Relaxed structures from a DFT study of cyclo[CH2CH2CH2CH2CH2CH] adsorbed on Al-terminated RuAl(100)

They can include metastable forms and reference structures, such as a clean host or a free molecule. Learned potentials proposed many of the starting structures, and made any amorphous part.

A slab (Al48C6H11Ru36), relaxed in rev-vdW-DF2 with the first 48 atoms held:
101
Lattice="10.7907 0 0 -4.1503 9.9606 0 0 0 27.5" pbc="T T F"
Al 0 0 6
Al 4.15 0.83 6
Al 8.3 1.66 6
Al 1.66 2.49 6
Al 5.81 3.32 6
Al -0.83 4.15 6
Al 3.32 4.98 6
Al 7.471 5.81 6
Al 0.83 6.64 6
Al 4.98 7.471 6
Al -1.66 8.3 6
Al 2.49 9.131 6
Ru 2.075 0.415 7.496
Ru 6.225 1.245 7.496
Ru -0.415 2.075 7.496
Ru 3.735 2.905 7.496
Ru 7.886 3.735 7.496
Ru 1.245 4.565 7.496
Ru 5.395 5.395 7.496
Ru -1.245 6.225 7.496
Ru 2.905 7.056 7.496
Ru 7.055 7.886 7.496
Ru 0.415 8.716 7.496
Ru 4.565 9.546 7.496
Al 0 0 8.993
Al 4.15 0.83 8.993
Al 8.3 1.66 8.993
Al 1.66 2.49 8.993
Al 5.81 3.32 8.993
Al -0.83 4.15 8.993
Al 3.32 4.98 8.993
Al 7.471 5.81 8.993
Al 0.83 6.64 8.993
Al 4.98 7.471 8.993
Al -1.66 8.3 8.993
Al 2.49 9.131 8.993
Ru 2.075 0.415 10.489
Ru 6.225 1.245 10.489
Ru -0.415 2.075 10.489
Ru 3.735 2.905 10.489
Ru 7.886 3.735 10.489
Ru 1.245 4.565 10.489
Ru 5.395 5.395 10.489
Ru -1.245 6.225 10.489
Ru 2.905 7.056 10.489
Ru 7.055 7.886 10.489
Ru 0.415 8.716 10.489
Ru 4.565 9.546 10.489
Al 0 0.001 11.973
Al 4.147 0.824 11.972
Al 8.302 1.66 11.968
Al 1.66 2.479 11.972
Al 5.811 3.32 11.966
Al -0.831 4.159 11.973
Al 3.319 4.982 11.966
Al 7.474 5.814 11.972
Al 0.831 6.641 11.973
Al 4.989 7.474 11.972
Al -1.659 8.301 11.991
Al 2.48 9.127 11.973
Ru 2.077 0.39 13.538
Ru 6.225 1.247 13.523
Ru -0.419 2.08 13.532
Ru 3.738 2.906 13.521
Ru 7.883 3.736 13.526
Ru 1.251 4.557 13.526
Ru 5.395 5.393 13.523
Ru -1.247 6.25 13.537
Ru 2.913 7.054 13.529
Ru 7.078 7.892 13.534
Ru 0.392 8.708 13.541
Ru 4.556 9.548 13.529
Al 4.145 0.826 14.788
Al 8.299 1.662 14.797
Al 1.666 2.465 14.785
Al 5.811 3.321 14.796
Al -0.834 4.175 14.784
Al 3.322 4.98 14.796
Al 7.471 5.818 14.79
Al 0.829 6.638 14.79
Al 5.007 7.476 14.785
Al 2.467 9.126 14.789
Al 6.638 9.957 14.792
Al -1.667 8.299 15.086
C -1.807 8.266 17.126
H 7.612 6.581 17.197
H -3.757 9.222 17.202
H 1.755 0.39 17.372
H -1.471 6.125 17.366
H -0.783 8.49 17.498
C -2.209 6.89 17.669
C -2.747 9.347 17.672
C -2.411 6.843 19.189
H 6.395 7.698 19.215
C -2.947 9.302 19.193
H 0.477 0.11 19.508
H 8.039 5.84 19.499
C 7.39 7.914 19.648
H -1.435 7.014 19.68
H -1.987 9.55 19.683
H 7.269 7.886 20.743

A slab (Al48C6H11Ru36), relaxed in rev-vdW-DF2 with the first 48 atoms held:
101
Lattice="10.7907 0 0 -4.1503 9.9606 0 0 0 27.5" pbc="T T F"
Al 0 0 6
Al 4.15 0.83 6
Al 8.3 1.66 6
Al 1.66 2.49 6
Al 5.81 3.32 6
Al -0.83 4.15 6
Al 3.32 4.98 6
Al 7.471 5.81 6
Al 0.83 6.64 6
Al 4.98 7.471 6
Al -1.66 8.3 6
Al 2.49 9.131 6
Ru 2.075 0.415 7.496
Ru 6.225 1.245 7.496
Ru -0.415 2.075 7.496
Ru 3.735 2.905 7.496
Ru 7.886 3.735 7.496
Ru 1.245 4.565 7.496
Ru 5.395 5.395 7.496
Ru -1.245 6.225 7.496
Ru 2.905 7.056 7.496
Ru 7.055 7.886 7.496
Ru 0.415 8.716 7.496
Ru 4.565 9.546 7.496
Al 0 0 8.993
Al 4.15 0.83 8.993
Al 8.3 1.66 8.993
Al 1.66 2.49 8.993
Al 5.81 3.32 8.993
Al -0.83 4.15 8.993
Al 3.32 4.98 8.993
Al 7.471 5.81 8.993
Al 0.83 6.64 8.993
Al 4.98 7.471 8.993
Al -1.66 8.3 8.993
Al 2.49 9.131 8.993
Ru 2.075 0.415 10.489
Ru 6.225 1.245 10.489
Ru -0.415 2.075 10.489
Ru 3.735 2.905 10.489
Ru 7.886 3.735 10.489
Ru 1.245 4.565 10.489
Ru 5.395 5.395 10.489
Ru -1.245 6.225 10.489
Ru 2.905 7.056 10.489
Ru 7.055 7.886 10.489
Ru 0.415 8.716 10.489
Ru 4.565 9.546 10.489
Al 4.149 0.831 11.973
Al 8.298 1.656 11.972
Al 1.661 2.49 11.967
Al 5.811 3.31 11.973
Al -0.83 4.15 11.966
Al 3.32 4.99 11.973
Al 7.47 5.811 11.967
Al 0.832 6.645 11.972
Al 4.981 7.47 11.973
Al -1.651 8.304 11.973
Al 2.492 9.13 11.991
Al 6.632 9.957 11.973
Ru 2.066 0.416 13.529
Ru 6.228 1.221 13.534
Ru -0.415 2.077 13.524
Ru 3.73 2.913 13.529
Ru 7.887 3.735 13.525
Ru 1.243 4.565 13.524
Ru 5.4 5.387 13.529
Ru -1.245 6.224 13.525
Ru 2.901 7.077 13.537
Ru 7.065 7.884 13.529
Ru 0.438 8.723 13.534
Ru 4.544 9.541 13.536
Al 4.151 0.829 14.789
Al 8.297 1.655 14.79
Al 1.658 2.491 14.797
Al 5.815 3.293 14.787
Al -0.831 4.151 14.796
Al 3.315 5.006 14.79
Al 7.473 5.809 14.796
Al 0.833 6.646 14.79
Al 4.98 7.471 14.785
Al -1.633 8.307 14.787
Al 6.615 9.955 14.79
Al 2.494 9.128 15.075
C 2.575 9.081 17.106
H 7.83 0.995 17.328
H 1.254 7.355 17.345
H 3.483 8.47 17.319
H 6.077 1.149 17.52
H 0.453 8.922 17.529
C 6.937 0.489 17.761
C 1.389 8.374 17.77
C 7.091 0.41 19.284
C 1.527 8.272 19.294
H 2.392 7.627 19.532
H 3.865 9.813 19.522
H 7.206 1.419 19.716
H 0.637 7.789 19.733
H 4.985 0.306 19.754
C 1.742 9.655 19.915
H 1.875 9.571 21.005

A slab (Al48C6H11Ru36), relaxed in rev-vdW-DF2 with the first 48 atoms held:
101
Lattice="10.7907 0 0 -4.1503 9.9606 0 0 0 27.5" pbc="T T F"
Al 0 0 6
Al 4.15 0.83 6
Al 8.3 1.66 6
Al 1.66 2.49 6
Al 5.81 3.32 6
Al -0.83 4.15 6
Al 3.32 4.98 6
Al 7.471 5.81 6
Al 0.83 6.64 6
Al 4.98 7.471 6
Al -1.66 8.3 6
Al 2.49 9.131 6
Ru 2.075 0.415 7.496
Ru 6.225 1.245 7.496
Ru -0.415 2.075 7.496
Ru 3.735 2.905 7.496
Ru 7.886 3.735 7.496
Ru 1.245 4.565 7.496
Ru 5.395 5.395 7.496
Ru -1.245 6.225 7.496
Ru 2.905 7.056 7.496
Ru 7.055 7.886 7.496
Ru 0.415 8.716 7.496
Ru 4.565 9.546 7.496
Al 0 0 8.993
Al 4.15 0.83 8.993
Al 8.3 1.66 8.993
Al 1.66 2.49 8.993
Al 5.81 3.32 8.993
Al -0.83 4.15 8.993
Al 3.32 4.98 8.993
Al 7.471 5.81 8.993
Al 0.83 6.64 8.993
Al 4.98 7.471 8.993
Al -1.66 8.3 8.993
Al 2.49 9.131 8.993
Ru 2.075 0.415 10.489
Ru 6.225 1.245 10.489
Ru -0.415 2.075 10.489
Ru 3.735 2.905 10.489
Ru 7.886 3.735 10.489
Ru 1.245 4.565 10.489
Ru 5.395 5.395 10.489
Ru -1.245 6.225 10.489
Ru 2.905 7.056 10.489
Ru 7.055 7.886 10.489
Ru 0.415 8.716 10.489
Ru 4.565 9.546 10.489
Al 0.003 0.004 11.972
Al 4.15 0.829 11.973
Al 8.31 1.664 11.973
Al 1.661 2.489 11.991
Al 5.802 3.317 11.972
Al -0.832 4.151 11.973
Al 3.317 4.977 11.971
Al 7.471 5.81 11.967
Al 0.83 6.631 11.973
Al 4.98 7.471 11.966
Al -1.66 8.311 11.973
Al 2.489 9.131 11.967
Ru 2.071 0.437 13.539
Ru 6.236 1.244 13.528
Ru -0.391 2.083 13.535
Ru 3.715 2.9 13.535
Ru 7.877 3.736 13.529
Ru 1.247 4.542 13.533
Ru 5.395 5.398 13.524
Ru -1.25 6.234 13.529
Ru 2.907 7.056 13.525
Ru 7.053 7.885 13.524
Ru 0.419 8.708 13.53
Ru 4.566 9.544 13.524
Al 0.003 0.006 14.791
Al 4.151 0.832 14.785
Al 8.328 1.666 14.787
Al 5.785 3.315 14.789
Al -0.829 4.15 14.789
Al 3.317 4.975 14.789
Al 7.468 5.811 14.797
Al 0.834 6.613 14.786
Al 4.98 7.471 14.796
Al -1.665 8.326 14.791
Al 2.492 9.129 14.796
Al 1.666 2.493 15.077
C 1.77 2.497 17.108
H 3.071 4.251 17.245
H 2.611 1.799 17.331
H 0.271 0.936 17.429
H 1.343 4.593 17.46
H -0.351 2.585 17.56
C 2.136 3.857 17.709
C 0.525 1.948 17.813
C 2.313 3.818 19.232
C 0.673 1.894 19.339
H 3.173 3.169 19.477
H 1.464 1.164 19.594
H 2.547 4.823 19.622
H 0.216 3.97 19.729
H -0.258 1.531 19.806
C 1.052 3.266 19.903
H 1.191 3.208 20.995

A slab (Al48C6H11Ru36), relaxed in rev-vdW-DF2 with the first 48 atoms held:
101
Lattice="10.7907 0 0 -4.1503 9.9606 0 0 0 27.5" pbc="T T F"
Al 0 0 6
Al 4.15 0.83 6
Al 8.3 1.66 6
Al 1.66 2.49 6
Al 5.81 3.32 6
Al -0.83 4.15 6
Al 3.32 4.98 6
Al 7.471 5.81 6
Al 0.83 6.64 6
Al 4.98 7.471 6
Al -1.66 8.3 6
Al 2.49 9.131 6
Ru 2.075 0.415 7.496
Ru 6.225 1.245 7.496
Ru -0.415 2.075 7.496
Ru 3.735 2.905 7.496
Ru 7.886 3.735 7.496
Ru 1.245 4.565 7.496
Ru 5.395 5.395 7.496
Ru -1.245 6.225 7.496
Ru 2.905 7.056 7.496
Ru 7.055 7.886 7.496
Ru 0.415 8.716 7.496
Ru 4.565 9.546 7.496
Al 0 0 8.993
Al 4.15 0.83 8.993
Al 8.3 1.66 8.993
Al 1.66 2.49 8.993
Al 5.81 3.32 8.993
Al -0.83 4.15 8.993
Al 3.32 4.98 8.993
Al 7.471 5.81 8.993
Al 0.83 6.64 8.993
Al 4.98 7.471 8.993
Al -1.66 8.3 8.993
Al 2.49 9.131 8.993
Ru 2.075 0.415 10.489
Ru 6.225 1.245 10.489
Ru -0.415 2.075 10.489
Ru 3.735 2.905 10.489
Ru 7.886 3.735 10.489
Ru 1.245 4.565 10.489
Ru 5.395 5.395 10.489
Ru -1.245 6.225 10.489
Ru 2.905 7.056 10.489
Ru 7.055 7.886 10.489
Ru 0.415 8.716 10.489
Ru 4.565 9.546 10.489
Al 4.151 0.83 11.966
Al 8.3 1.67 11.973
Al 1.659 2.492 11.966
Al 5.814 3.324 11.971
Al -0.83 4.151 11.974
Al 3.328 4.984 11.972
Al 7.472 5.81 11.991
Al 0.819 6.637 11.974
Al 4.979 7.472 11.973
Al -1.663 8.295 11.972
Al 2.491 9.131 11.968
Al 6.64 9.95 11.972
Ru 2.077 0.416 13.521
Ru 6.222 1.246 13.526
Ru -0.41 2.068 13.526
Ru 3.734 2.903 13.522
Ru 7.883 3.76 13.539
Ru 1.252 4.565 13.529
Ru 5.417 5.402 13.532
Ru -1.269 6.218 13.543
Ru 2.895 7.058 13.528
Ru 7.057 7.86 13.536
Ru 0.414 8.718 13.523
Ru 4.561 9.551 13.532
Al 4.15 0.831 14.796
Al 8.296 1.684 14.784
Al 1.662 2.49 14.796
Al 5.81 3.328 14.789
Al -0.832 4.148 14.791
Al 3.347 4.987 14.784
Al 0.807 6.636 14.789
Al 4.978 7.467 14.792
Al -1.667 8.296 14.788
Al 2.488 9.133 14.797
Al 6.646 9.935 14.784
Al 7.461 5.809 15.087
C 7.292 5.783 17.127
H 5.858 4.15 17.163
H 5.383 6.824 17.157
H 7.544 3.633 17.379
H 6.787 7.89 17.366
H -2.473 5.966 17.516
C 6.825 4.423 17.661
C 6.387 6.902 17.655
H 4.627 5.316 19.138
C 6.577 4.384 19.175
C 6.138 6.861 19.168
H 6.188 3.395 19.473
H 5.434 7.658 19.461
C 5.615 5.492 19.604
H 7.543 4.518 19.696
H 7.091 7.069 19.688
H 5.456 5.467 20.694

A slab (Al48C6H11Ru36), relaxed in rev-vdW-DF2 with the first 48 atoms held:
101
Lattice="10.7907 0 0 -4.1503 9.9606 0 0 0 27.5" pbc="T T F"
Al 0 0 6
Al 4.15 0.83 6
Al 8.3 1.66 6
Al 1.66 2.49 6
Al 5.81 3.32 6
Al -0.83 4.15 6
Al 3.32 4.98 6
Al 7.471 5.81 6
Al 0.83 6.64 6
Al 4.98 7.471 6
Al -1.66 8.3 6
Al 2.49 9.131 6
Ru 2.075 0.415 7.496
Ru 6.225 1.245 7.496
Ru -0.415 2.075 7.496
Ru 3.735 2.905 7.496
Ru 7.886 3.735 7.496
Ru 1.245 4.565 7.496
Ru 5.395 5.395 7.496
Ru -1.245 6.225 7.496
Ru 2.905 7.056 7.496
Ru 7.055 7.886 7.496
Ru 0.415 8.716 7.496
Ru 4.565 9.546 7.496
Al 0 0 8.993
Al 4.15 0.83 8.993
Al 8.3 1.66 8.993
Al 1.66 2.49 8.993
Al 5.81 3.32 8.993
Al -0.83 4.15 8.993
Al 3.32 4.98 8.993
Al 7.471 5.81 8.993
Al 0.83 6.64 8.993
Al 4.98 7.471 8.993
Al -1.66 8.3 8.993
Al 2.49 9.131 8.993
Ru 2.075 0.415 10.489
Ru 6.225 1.245 10.489
Ru -0.415 2.075 10.489
Ru 3.735 2.905 10.489
Ru 7.886 3.735 10.489
Ru 1.245 4.565 10.489
Ru 5.395 5.395 10.489
Ru -1.245 6.225 10.489
Ru 2.905 7.056 10.489
Ru 7.055 7.886 10.489
Ru 0.415 8.716 10.489
Ru 4.565 9.546 10.489
Al 0.001 0.011 11.972
Al 4.149 0.831 11.967
Al 8.304 1.666 11.97
Al 1.661 2.49 11.974
Al 5.819 3.325 11.972
Al -0.83 4.15 11.991
Al 3.31 4.977 11.974
Al 7.469 5.811 11.973
Al 0.827 6.635 11.972
Al 4.982 7.469 11.967
Al -1.66 8.29 11.974
Al 2.49 9.131 11.965
Ru 2.081 0.408 13.532
Ru 6.226 1.244 13.524
Ru -0.415 2.1 13.538
Ru 3.742 2.904 13.529
Ru 7.907 3.745 13.535
Ru 1.22 4.556 13.54
Ru 5.386 5.398 13.533
Ru -1.244 6.2 13.538
Ru 2.905 7.058 13.523
Ru 7.051 7.892 13.528
Ru 0.418 8.717 13.523
Ru 4.564 9.545 13.522
Al -0.003 0.023 14.783
Al 4.153 0.83 14.799
Al 8.306 1.668 14.777
Al 1.659 2.49 14.796
Al 5.833 3.327 14.783
Al 3.292 4.975 14.789
Al 7.471 5.812 14.794
Al 0.826 6.636 14.781
Al 4.979 7.474 14.798
Al -1.655 8.273 14.788
Al 2.492 9.133 14.796
Al -0.842 4.141 15.099
C -0.702 4.369 17.133
H 9.6 1.577 17.247
H 7.533 3.125 17.229
H -0.035 5.258 17.158
H 0.914 2.902 17.326
H 8.224 5.512 17.271
C 0.022 3.248 17.895
C 8.796 4.762 17.865
C 9.907 2.054 18.201
C 7.896 3.566 18.18
H 7 3.894 18.735
H -0.331 1.285 18.767
H -1.761 5.278 18.82
H 0.426 3.628 18.858
C 8.652 2.49 18.96
H 7.999 1.623 19.155
H 8.947 2.893 19.947
